Relaxed crystal structures

CaSbO3 (P21/c), relaxed in HSE06:
{"group": "P2_1/c", "cell": {"a": 5.608, "b": 5.842, "c": 9.864, "beta": 124.8}, "sites": [["Ca", "4e", 0.2378, 0.0546, 0.7538], ["Sb", "2a", 0, 0, 0], ["Sb", "2d", 0.5, 0, 0.5], ["O", "4e", 0.1066, 0.2176, 0.4307], ["O", "4e", 0.2348, 0.6831, 0.4461], ["O", "4e", 0.3471, 0.0546, 0.2304]]}

SrSbO3 (P21/c), relaxed in HSE06:
{"group": "P2_1/c", "cell": {"a": 5.82, "b": 5.917, "c": 10.099, "beta": 124.99}, "sites": [["Sr", "4e", 0.24, 0.0408, 0.75], ["Sb", "2a", 0, 0, 0], ["Sb", "2d", 0.5, 0, 0.5], ["O", "4e", 0.1431, 0.2256, 0.4525], ["O", "4e", 0.2318, 0.6951, 0.4573], ["O", "4e", 0.3182, 0.0276, 0.2333]]}
